Relaxed structures from a DFT study of an ordered monolayer of the carboxylic acid C13H26O2 (R-COOH → RCOO* + ½ H2, R = dodecyl) on bare Cu(111)

They can include metastable forms, forms that only their symmetry keeps from distorting, and reference structures, such as a clean host or a free molecule. Many lattices were held, and may come from another functional. Learned potentials proposed many of the starting structures, and made any amorphous part.

A slab (26 C, 28 Cu, 50 H and 4 O atoms), relaxed in rev-vdW-DF2 with the first 14 atoms held:
108
Lattice="-6.2938 6.5407 0 -3.7763 -2.1802 0 0 0 42" pbc="T T F"
Cu -3.776 -0.727 1
Cu -1.259 -0.727 1
Cu -5.035 1.453 1
Cu -2.518 1.453 1
Cu -8.811 3.634 1
Cu -6.294 3.634 1
Cu -3.776 3.634 1
Cu -2.518 -1.453 3.055
Cu -6.294 0.727 3.055
Cu -3.776 0.727 3.055
Cu -1.259 0.727 3.055
Cu -7.553 2.907 3.055
Cu -5.035 2.907 3.055
Cu -6.294 5.087 3.055
Cu -6.273 2.166 5.124
Cu -3.774 2.156 5.138
Cu -7.56 4.356 5.14
Cu -5.039 4.384 5.135
Cu -3.763 -2.17 5.154
Cu -5.038 -0.008 5.229
Cu -2.534 0.007 5.184
Cu -3.774 3.646 7.104
Cu -6.286 3.643 7.171
Cu -7.531 5.791 7.151
Cu -3.781 -0.777 7.289
Cu -2.544 1.433 7.303
Cu -5.061 1.475 7.271
Cu -8.774 3.595 7.323
O -4.976 2.248 9.137
O -3.739 -1.051 9.243
O -2.76 1.8 9.255
O -8.471 3.848 9.324
C -3.84 2.261 9.742
C -9.113 4.826 9.835
H -7.274 1.824 10.833
H -1.994 -0.202 10.985
C -3.774 2.96 11.083
C -2.456 -1.186 11.203
H -5.569 0.079 11.547
H -4.789 2.998 11.511
H -6.893 4.301 11.562
H -3.402 -0.947 11.722
C -2.764 2.365 12.064
C -7.83 4.537 12.1
H -3.086 1.346 12.343
H -8.301 3.57 12.355
H -0.749 -0.254 13.092
H -5.969 2.012 13.077
C -6.374 1.016 13.336
C -7.536 5.336 13.373
H -2.205 -0.909 13.838
H -3.591 3.384 13.79
H -4.489 0.116 13.914
H -5.716 4.33 13.984
C -5.471 0.348 14.375
C -6.687 4.628 14.426
H -2.131 1.552 14.664
H -7.183 3.689 14.738
H -4.778 2.158 15.337
H -9.709 4.262 15.331
C -5.25 1.199 15.626
C -6.441 5.511 15.65
H -6.234 1.469 16.061
H -7.418 5.832 16.065
H -3.422 0.226 16.263
H -4.648 4.517 16.345
C -4.398 0.52 16.699
C -5.625 4.842 16.754
H -4.885 -0.424 17.014
H -6.138 3.918 17.085
H -3.657 2.339 17.604
H -8.652 4.495 17.627
C -4.161 1.406 17.922
C -9.167 3.572 17.959
H -5.139 1.72 18.337
H -6.369 6.084 18.362
H -2.362 0.417 18.617
H -7.382 2.579 18.679
C -3.34 0.74 19.026
C -8.36 2.916 19.079
H -3.849 -0.187 19.357
H -5.102 4.178 19.416
H -2.597 2.575 19.9
H -7.607 4.754 19.938
C -3.112 1.652 20.232
C -8.128 3.837 20.275
H -4.093 1.982 20.627
H -9.107 4.176 20.668
H -1.32 0.686 20.974
H -6.343 2.862 21.019
C -2.31 1.003 21.36
C -7.33 3.188 21.406
H -2.816 0.075 21.687
H -7.843 2.264 21.735
H -5.385 0.674 22.229
H -6.617 5.035 22.27
C -2.112 1.928 22.563
C -7.124 4.112 22.607
H -3.103 2.243 22.941
H -8.111 4.432 22.989
H -4.09 -1.203 23.356
H -5.326 3.152 23.39
C -1.314 1.29 23.7
C -6.323 3.468 23.739
H -1.824 0.394 24.091
H -6.835 2.573 24.129
H -4.951 -0.189 24.538
H -6.178 4.166 24.579

A slab (26 C, 28 Cu, 50 H and 4 O atoms), relaxed in rev-vdW-DF2 with the first 14 atoms held:
108
Lattice="-6.2938 6.5407 0 -3.7763 -2.1802 0 0 0 42" pbc="T T F"
Cu -3.776 -0.727 1
Cu -1.259 -0.727 1
Cu -5.035 1.453 1
Cu -2.518 1.453 1
Cu -8.811 3.634 1
Cu -6.294 3.634 1
Cu -3.776 3.634 1
Cu -2.518 -1.453 3.055
Cu -6.294 0.727 3.055
Cu -3.776 0.727 3.055
Cu -1.259 0.727 3.055
Cu -7.553 2.907 3.055
Cu -5.035 2.907 3.055
Cu -6.294 5.087 3.055
Cu -5.053 -0.006 5.134
Cu -2.518 0.009 5.133
Cu -7.538 4.346 5.132
Cu -6.289 6.524 5.131
Cu -6.315 2.197 5.19
Cu -3.766 2.187 5.151
Cu -5.026 4.338 5.223
Cu -3.817 -0.72 7.148
Cu -5.026 1.445 7.138
Cu -8.797 3.638 7.182
Cu -7.532 5.815 7.157
Cu -2.504 1.431 7.282
Cu -3.722 3.634 7.334
Cu -6.235 3.643 7.367
O -8.44 4.914 8.819
O -2.968 1.198 9.231
O -3.682 3.344 9.327
O -6.492 3.981 9.456
C -7.625 4.45 9.731
C -3.591 2.162 9.799
H -5.412 2.026 10.811
H -9.252 4.642 11.039
C -4.35 1.864 11.078
C -8.167 4.505 11.136
H -4.215 0.802 11.339
H -1.324 0.041 11.46
H -7.98 3.53 11.615
H -3.88 3.813 11.836
C -7.607 5.629 12.023
C -3.979 2.79 12.238
H -6.56 5.409 12.287
H -2.984 2.513 12.634
H -5.99 3.095 12.949
H -3.189 -0.494 12.996
C -2.157 -0.765 13.289
C -5.009 2.796 13.366
H -1.498 1.236 13.794
H -5.148 1.77 13.76
H -8.534 4.789 13.788
H -8.233 2.57 14.093
C -1.639 0.259 14.296
C -4.63 3.737 14.507
H -0.639 -0.046 14.658
H -3.659 3.422 14.937
H -3.573 0.764 15.11
H -6.645 4.136 15.187
C -2.584 0.434 15.483
C -5.674 3.828 15.62
H -2.758 -0.552 15.958
H -5.678 0.223 16.074
H -5.843 2.822 16.053
H -8.887 3.624 16.291
C -2.095 1.419 16.544
C -5.282 4.802 16.732
H -1.12 1.08 16.944
H -8.085 2.314 17.161
H -4.06 1.929 17.288
H -7.287 5.235 17.425
C -3.085 1.593 17.693
C -6.316 4.918 17.852
H -3.28 0.606 18.157
H -6.207 1.382 18.313
H -6.495 3.917 18.293
H -3.205 -1.831 18.52
C -2.624 2.572 18.772
C -5.907 5.89 18.96
H -5.43 0.056 19.184
H -8.714 3.388 19.388
H -4.602 3.064 19.498
H -1.612 -0.195 19.653
C -3.631 2.726 19.91
C -6.94 6.014 20.08
H -3.828 1.732 20.356
H -7.131 5.012 20.51
H -6.784 2.511 20.57
H -3.816 -0.745 20.772
C -6.962 1.51 21.008
C -4.005 -1.751 21.198
H -5.986 1.181 21.412
H -9.333 4.458 21.622
H -5.166 4.138 21.739
H -2.224 0.88 21.892
C -4.195 3.807 22.15
C -1.263 0.541 22.319
H -4.377 2.802 22.573
H -1.458 -0.466 22.732
H -7.346 3.589 22.877
H -4.442 0.321 23.076
C -7.534 2.574 23.266
C -4.62 -0.701 23.45
H -6.603 2.227 23.742
H -3.688 -1.043 23.927
H -8.304 2.653 24.05
H -1.619 1.539 24.23

A slab (26 C, 28 Cu, 50 H and 4 O atoms), relaxed in rev-vdW-DF2 with the first 14 atoms held:
108
Lattice="-6.2938 6.5407 0 -3.7763 -2.1802 0 0 0 42" pbc="T T F"
Cu -3.776 -0.727 1
Cu -1.259 -0.727 1
Cu -5.035 1.453 1
Cu -2.518 1.453 1
Cu -8.811 3.634 1
Cu -6.294 3.634 1
Cu -3.776 3.634 1
Cu -2.518 -1.453 3.055
Cu -6.294 0.727 3.055
Cu -3.776 0.727 3.055
Cu -1.259 0.727 3.055
Cu -7.553 2.907 3.055
Cu -5.035 2.907 3.055
Cu -6.294 5.087 3.055
Cu -3.776 -2.165 5.128
Cu -5.026 4.332 5.146
Cu -7.533 4.354 5.127
Cu -5.031 -0.017 5.181
Cu -2.529 0.01 5.156
Cu -6.306 2.188 5.192
Cu -3.757 2.188 5.168
Cu -8.799 3.643 7.112
Cu -5.028 1.456 7.164
Cu -7.542 5.802 7.153
Cu -3.748 -0.77 7.293
Cu -2.502 1.439 7.273
Cu -3.767 3.632 7.307
Cu -6.29 3.655 7.299
O -2.767 1.345 9.219
O -6.162 4.374 9.197
O -3.617 -0.756 9.295
O -3.941 3.934 9.275
C -3.317 0.367 9.826
C -5.017 4.39 9.78
H -8.303 3.909 10.875
C -4.917 5.082 11.124
C -3.628 0.594 11.288
H -3.709 1.683 11.424
H -4.604 0.138 11.52
H -5.932 5.222 11.53
H -6.801 1.999 11.639
H -1.544 0.17 11.744
C -7.764 2.223 12.133
C -2.535 0.043 12.221
H -2.679 -1.041 12.362
H -4.424 3.432 12.434
H -7.048 4.027 13.09
H -2.315 1.831 13.404
C -7.531 3.075 13.382
C -2.542 0.761 13.57
H -8.507 3.355 13.826
H -3.563 0.731 14
H -5.709 2.084 14.009
H -0.549 0.111 14.112
C -6.68 2.386 14.451
C -1.552 0.184 14.58
H -1.846 -0.852 14.834
H -7.175 1.447 14.767
H -5.927 4.2 15.36
H -4.864 -0.15 15.606
C -6.428 3.265 15.677
C -1.448 1.015 15.858
H -7.402 3.575 16.106
H -2.459 1.152 16.29
H -4.617 2.283 16.344
H -9.606 4.563 16.465
C -5.595 2.591 16.767
C -0.531 0.399 16.913
H -6.094 1.656 17.088
H -7.222 5.95 17.211
H -4.859 4.42 17.661
H -3.699 0.067 17.859
C -5.359 3.486 17.984
C -4.137 -0.906 18.153
H -6.339 3.799 18.398
H -5.135 -0.672 18.575
H -3.552 2.52 18.681
H -8.572 4.743 18.813
C -4.536 2.827 19.09
C -3.271 -1.545 19.237
H -5.035 1.893 19.413
H -6.238 6.213 19.546
H -7.602 2.49 19.976
H -2.622 0.304 20.156
C -4.319 3.733 20.302
C -3.084 -0.654 20.464
H -5.305 4.038 20.706
H -4.079 -0.391 20.876
H -6.278 0.622 21.023
H -7.534 4.989 21.157
C -3.497 3.09 21.418
C -8.532 5.247 21.564
H -3.98 2.146 21.735
H -8.991 4.286 21.868
H -6.617 2.766 22.305
H -1.615 0.56 22.482
C -7.09 1.821 22.631
C -2.066 -0.401 22.793
H -4.309 4.281 23.025
H -3.064 -0.148 23.199
H -5.252 0.92 23.389
H -6.501 5.254 23.516
C -6.259 1.191 23.749
C -7.508 5.504 23.891
H -2.957 2.451 24.127
H -7.964 4.57 24.259
H -6.136 1.881 24.599
H -1.092 -0.361 24.752

A slab (13 C, 16 Cu, 25 H and 2 O atoms), relaxed in rev-vdW-DF2 with the first 8 atoms held:
56
Lattice="-2.5175 4.3604 0 -3.7763 -2.1802 0 0 0 42" pbc="T T F"
Cu -3.776 -0.727 1
Cu -1.259 -0.727 1
Cu -5.035 1.453 1
Cu -2.518 1.453 1
Cu -2.517 -1.454 3.055
Cu -3.776 0.727 3.055
Cu -1.259 0.727 3.055
Cu -2.517 2.907 3.055
Cu -3.753 -2.153 5.137
Cu -3.749 2.185 5.119
Cu -5.018 -0.015 5.182
Cu -2.519 0.017 5.154
Cu -1.228 -0.706 7.134
Cu -5.01 1.474 7.152
Cu -3.74 -0.734 7.326
Cu -2.514 1.49 7.265
O -2.747 1.469 9.23
O -3.39 -0.704 9.311
C -2.988 0.38 9.854
C -2.71 0.374 11.345
H -1.643 0.089 11.436
H -2.452 2.509 11.422
H -3.295 -0.435 11.815
C -2.945 1.724 12.024
H -4.027 1.955 12.006
H -1.337 1.575 13.463
C -2.426 1.775 13.46
H -2.285 3.93 13.494
H -2.884 0.964 14.062
C -2.697 3.121 14.131
H -3.79 3.296 14.172
H -3.312 -1.132 15.533
H -4.79 0.918 15.492
C -2.11 3.247 15.536
C -3.671 -1.947 16.193
H -2.5 2.43 16.175
H -0.992 0.367 16.266
H -4.465 2.455 17.501
H -3.018 0.38 17.572
C -5.563 2.577 17.577
C -3.361 -0.441 18.233
H -5.911 1.757 18.236
H -4.459 -0.322 18.317
H -1.628 -0.395 19.528
C -2.725 -0.277 19.613
H -2.685 1.887 19.633
H -3.066 -1.101 20.27
C -3.04 1.061 20.281
H -4.137 1.187 20.354
H -1.324 1.068 21.592
C -2.418 1.205 21.67
H -2.357 3.385 21.711
H -2.781 0.384 22.316
C -2.721 2.548 22.33
H -3.806 2.688 22.467
H -2.243 2.631 23.319

A slab (13 C, 16 Cu, 25 H and 2 O atoms), relaxed in rev-vdW-DF2 with the first 8 atoms held:
56
Lattice="5.035 0 0 2.5175 4.3604 0 0 0 42" pbc="T T F"
Cu 2.518 1.453 1
Cu 5.035 1.453 1
Cu 3.776 3.634 1
Cu 6.294 3.634 1
Cu 1.259 0.727 3.055
Cu 3.776 0.727 3.055
Cu 2.518 2.907 3.055
Cu 5.035 2.907 3.055
Cu 3.773 2.194 5.124
Cu 6.287 2.187 5.103
Cu 2.517 4.347 5.149
Cu 5.032 4.345 5.168
Cu 2.51 1.465 7.124
Cu 5.014 1.468 7.137
Cu 3.779 3.675 7.296
Cu 6.293 3.655 7.254
O 6.522 2.803 9.071
O 3.642 3.449 9.307
C 2.597 2.856 9.723
H 4.572 1.211 10.848
H 2.04 1.192 10.889
C 2.621 2.118 11.043
C 4.008 1.803 11.593
H 4.582 2.739 11.725
H 2.038 2.719 11.768
H 0.822 0.095 12.835
H 3.329 0.115 12.763
C 3.911 1.046 12.918
C 5.259 0.697 13.545
H 3.321 1.644 13.639
H 5.838 1.627 13.712
H 2.023 3.376 14.702
H 4.545 3.344 14.82
C 2.605 4.304 14.868
C 3.94 3.953 15.519
H 4.519 0.549 15.572
H 2.004 0.521 15.687
H 3.2 2.282 16.677
H 5.719 2.233 16.82
C 3.786 3.208 16.844
C 5.114 2.853 17.509
H 3.18 3.821 17.539
H 5.701 3.779 17.671
H 4.359 1.196 18.676
C 4.943 2.123 18.84
H 1.839 1.142 18.855
C 1.228 1.776 19.526
H 4.33 2.745 19.52
H 1.816 2.702 19.679
H 0.462 0.138 20.71
H 2.995 0.09 20.927
C 1.043 1.067 20.868
H 5.46 1.7 21.53
C 2.364 0.735 21.56
H 2.94 1.652 21.772
H 2.201 0.213 22.517

A slab (13 C, 16 Cu, 25 H and 2 O atoms), relaxed in rev-vdW-DF2 with the first 8 atoms held:
56
Lattice="-2.5175 4.3604 0 -3.7763 -2.1802 0 0 0 42" pbc="T T F"
Cu -3.776 -0.727 1
Cu -1.259 -0.727 1
Cu -5.035 1.453 1
Cu -2.518 1.453 1
Cu -2.517 -1.454 3.055
Cu -3.776 0.727 3.055
Cu -1.259 0.727 3.055
Cu -2.517 2.907 3.055
Cu -5.012 -0.002 5.142
Cu -2.512 0.007 5.141
Cu -3.773 2.17 5.143
Cu -6.265 2.193 5.156
Cu -3.766 3.636 7.141
Cu -2.502 1.453 7.174
Cu -3.712 -0.739 7.29
Cu -5.007 1.437 7.254
O -1.868 2.817 9.047
O -3.799 -0.636 9.334
C -4.877 -0.116 9.76
H -1.959 0.691 11.087
H -3.493 2.689 11.061
C -1.564 1.724 11.159
C -2.619 2.661 11.738
H -4.45 -0.522 11.809
H -2.22 3.692 11.756
H -2.409 -1.042 13.108
H -3.495 1.225 13.102
C -3.054 2.24 13.142
H -2.165 2.152 13.798
C -4.055 3.199 13.782
H -1.08 -0.156 13.867
H -3.868 -0.487 15.13
H -5.017 1.748 15.066
C -4.542 2.743 15.157
C -3.007 -0.646 15.809
H -3.671 2.599 15.827
H -2.525 0.345 15.919
H -0.226 0.074 17.059
H -1.588 2.196 17.144
C -3.519 -1.116 17.17
H -2.658 -1.277 17.849
C -4.501 -0.143 17.822
H -4.019 0.848 17.931
H -1.702 0.569 19.079
C -1.23 1.565 19.185
H -3.1 2.657 19.179
C -2.219 2.528 19.841
H -4.141 -0.765 19.861
H -5.534 1.351 19.922
H -3.137 1.062 21.138
C -2.687 2.069 21.223
H -4.585 3.145 21.237
H -1.806 1.954 21.883
C -3.687 3.027 21.867
H -0.73 -0.331 22.003
H -4.017 2.667 22.855

A slab (13 C, 20 Cu, 25 H and 2 O atoms), relaxed in rev-vdW-DF2 with the first 10 atoms held:
60
Lattice="-5.035 4.3604 0 -3.7763 -2.1802 0 0 0 42" pbc="T T F"
Cu -3.776 -0.727 1
Cu -1.259 -0.727 1
Cu -7.552 1.453 1
Cu -5.035 1.453 1
Cu -2.518 1.453 1
Cu -2.518 -1.453 3.055
Cu -6.294 0.727 3.055
Cu -3.776 0.727 3.055
Cu -1.259 0.727 3.055
Cu -5.035 2.907 3.055
Cu -3.766 2.147 5.124
Cu -6.297 2.158 5.11
Cu -5.042 -0.053 5.189
Cu -2.542 -0.018 5.177
Cu -5.04 4.352 5.153
Cu -5.055 1.45 7.144
Cu -7.543 1.424 7.18
Cu -6.284 3.575 7.187
Cu -3.763 -0.803 7.332
Cu -2.526 1.42 7.291
O -3.14 1.57 9.194
O -3.843 -0.579 9.321
C -3.724 0.6 9.795
H -5.527 2.598 10.497
C -4.354 0.895 11.141
H -3.939 3.021 11.135
H -5.2 0.2 11.266
C -4.801 2.349 11.296
H -3.619 0.633 11.926
H -1.486 0.015 12.052
H -3.669 -1.821 12.722
C -5.426 2.618 12.663
H -6.316 1.973 12.8
C -0.787 -0.281 12.858
H -4.717 2.322 13.461
H -2.493 1.785 13.668
C -1.412 -0.007 14.225
H -4.661 -0.091 14.325
H -2.312 -0.64 14.352
C -1.784 1.456 14.453
H -0.709 -0.33 15.019
H -7.283 1.315 15.296
C -2.395 1.716 15.829
H -5.662 1.638 15.914
H -3.289 1.075 15.963
C -6.553 0.996 16.065
H -1.68 1.394 16.612
H -3.244 -1.343 16.958
C -7.131 1.25 17.457
H -6.642 3.357 17.526
H -4.24 2.783 17.612
C -7.52 2.706 17.704
H -6.395 0.937 18.222
H -4.186 0.374 18.627
C -3.025 -1.407 19.113
H -2.556 0.721 19.236
H -3.895 -2.068 19.289
C -3.422 0.048 19.352
H -7.294 2.648 19.851
H -3.832 0.201 20.363

A slab (13 C, 20 Cu, 25 H and 2 O atoms), relaxed in rev-vdW-DF2 with the first 10 atoms held:
60
Lattice="-5.035 4.3604 0 -3.7763 -2.1802 0 0 0 42" pbc="T T F"
Cu -3.776 -0.727 1
Cu -1.259 -0.727 1
Cu -7.552 1.453 1
Cu -5.035 1.453 1
Cu -2.518 1.453 1
Cu -2.518 -1.453 3.055
Cu -6.294 0.727 3.055
Cu -3.776 0.727 3.055
Cu -1.259 0.727 3.055
Cu -5.035 2.907 3.055
Cu -5.043 -0.01 5.12
Cu -2.501 -0.036 5.137
Cu -3.794 2.162 5.15
Cu -6.304 2.169 5.159
Cu -5.044 4.322 5.176
Cu -3.782 -0.726 7.17
Cu -7.561 1.436 7.219
Cu -5.036 1.417 7.233
Cu -2.533 1.407 7.155
Cu -1.259 -0.691 7.349
O -6.35 1.285 8.966
O -6.256 3.491 9.429
C -6.369 2.286 9.793
H -3.439 2.089 10.933
H -5.488 0.062 11.195
C -6.56 1.94 11.255
C -6.466 0.443 11.545
H -7.553 2.338 11.545
H -5.826 2.521 11.843
H -3.538 0.25 12.638
H -1.801 0.408 12.916
C -2.885 2.274 13.018
C -2.788 0.769 13.267
H -3.87 2.643 13.366
H -5.907 0.621 13.635
H -3.627 -1.66 14.319
H -6.926 2.867 14.609
C -2.989 0.367 14.726
C -2.883 -1.14 14.954
H -3.979 0.722 15.074
H -2.243 0.888 15.36
H -4.968 2.956 16.015
H -7.01 0.958 16.302
C -3.087 -1.55 16.412
C -4.228 3.486 16.646
H -4.08 -1.201 16.755
H -2.348 -1.022 17.046
H -5.007 1.034 17.725
H -3.279 1.255 18.023
C -4.428 3.086 18.108
C -4.282 1.586 18.357
H -5.429 3.418 18.445
H -7.477 1.453 18.739
H -5.018 -0.893 19.458
H -3.29 -0.634 19.78
C -4.484 1.191 19.821
C -4.305 -0.307 20.062
H -5.494 1.504 20.145
H -3.773 1.757 20.451
H -4.461 -0.573 21.119

A slab (13 C, 20 Cu, 25 H and 2 O atoms), relaxed in rev-vdW-DF2 with the first 10 atoms held:
60
Lattice="-5.035 4.3604 0 -3.7763 -2.1802 0 0 0 42" pbc="T T F"
Cu -3.776 -0.727 1
Cu -1.259 -0.727 1
Cu -7.552 1.453 1
Cu -5.035 1.453 1
Cu -2.518 1.453 1
Cu -2.518 -1.453 3.055
Cu -6.294 0.727 3.055
Cu -3.776 0.727 3.055
Cu -1.259 0.727 3.055
Cu -5.035 2.907 3.055
Cu -2.521 -0.007 5.142
Cu -6.284 2.146 5.139
Cu -5.035 4.335 5.112
Cu -5.059 -0.014 5.172
Cu -3.782 2.131 5.197
Cu -3.761 -0.781 7.156
Cu -7.567 1.449 7.182
Cu -6.289 3.607 7.179
Cu -5.061 1.447 7.318
Cu -2.517 1.405 7.303
O -5.167 1.327 9.308
O -2.131 1.364 9.257
C -5.422 0.204 9.859
H -3.045 -0.622 10.85
H -0.428 0.23 11.068
C -5.064 0.026 11.316
C -3.896 -0.966 11.468
H -4.793 1.006 11.737
H -2.173 1.824 11.855
H -6.476 2.608 12.516
H -7.631 1.287 12.754
C -3.461 -1.099 12.925
C -7.339 2.288 13.133
H -3.167 -0.103 13.314
H -4.325 -1.42 13.54
H -4.875 1.56 14.236
H -6.008 0.22 14.47
C -6.915 2.18 14.598
C -5.744 1.231 14.839
H -6.648 3.187 14.976
H -7.783 1.854 15.206
H -3.287 0.535 15.953
H -4.41 -0.809 16.188
C -5.332 1.143 16.309
C -4.154 0.204 16.558
H -5.076 2.156 16.677
H -6.2 0.811 16.912
H -1.7 -0.502 17.672
H -7.867 2.522 17.921
C -3.743 0.12 18.027
C -2.568 -0.824 18.28
H -3.479 1.132 18.392
H -4.611 -0.206 18.632
H -5.132 2.827 19.397
H -6.263 1.489 19.686
C -2.152 -0.897 19.75
C -6.011 2.519 19.988
H -1.891 0.12 20.103
H -3.021 -1.219 20.356
H -5.71 2.494 21.048
